Relaxed surfaces of Ag2Mg5Cd3I18 (C2)

Miller indices refer to the conventional cell with roughly a = 21.9 Å, b = 12.7 Å, c = 7.3 Å, beta = 70.5°. A slab's termination, or an adsorbate's site, needn't be the most stable one. Unless it was free, the lattice is the bulk crystal's, which may come from another functional.

A (001) slab (4 Ag, 6 Cd, 36 I and 10 Mg atoms), relaxed in r2SCAN+rVV10:
56
Lattice="12.7649 0 0 -6.3726 11.0604 0 0 0 24.8773" pbc="T T F"
I 2.185 3.652 7.263
I 6.416 3.731 7.289
I -2.182 3.827 7.271
I -4.21 7.396 7.274
I -0.032 7.434 7.274
I 4.209 7.353 7.269
I -2.189 11.003 7.261
I 2.043 10.955 7.275
I -6.258 11.052 7.284
Ag 10.624 1.241 8.444
Mg 2.154 1.216 8.938
Cd 6.318 1.168 8.887
Cd -0.013 4.946 8.908
Mg 4.257 4.919 8.912
Mg 8.52 5.02 8.916
Mg 2.087 8.573 8.927
Cd 6.397 8.624 8.942
Mg -2.136 8.606 8.99
I 4.259 2.48 10.589
I 6.382 6.099 10.591
I -2.178 6.186 10.647
I 2.156 6.152 10.586
I -0.006 9.772 10.639
I 0.279 2.582 10.715
I 8.399 2.574 10.66
I 4.198 9.537 10.733
I -4.207 9.871 10.657
Ag 10.767 1.16 11.293
Ag 8.295 2.588 13.584
I 6.069 1.078 14.144
I 10.702 1.243 14.217
I -0.025 4.941 14.231
I 4.182 5.023 14.22
I 8.391 5.271 14.162
I 1.998 8.614 14.238
I 1.999 1.255 14.286
I -2.217 8.68 14.292
I 6.316 8.669 14.289
Cd 4.179 2.528 15.935
Mg 2.051 6.186 15.887
Mg 6.271 6.214 15.939
Mg -0.003 2.568 15.961
Cd -2.18 6.198 15.97
Mg -0.086 9.828 15.951
Cd 4.15 9.798 15.99
Mg -4.334 9.885 15.966
Ag 8.437 2.505 16.434
I 12.695 0.102 17.588
I -2.066 3.76 17.606
I 2.038 3.785 17.603
I 6.228 3.836 17.593
I 4.154 7.336 17.616
I -0.014 7.424 17.603
I 8.367 7.457 17.614
I 2 10.98 17.602
I -2.202 11.058 17.608
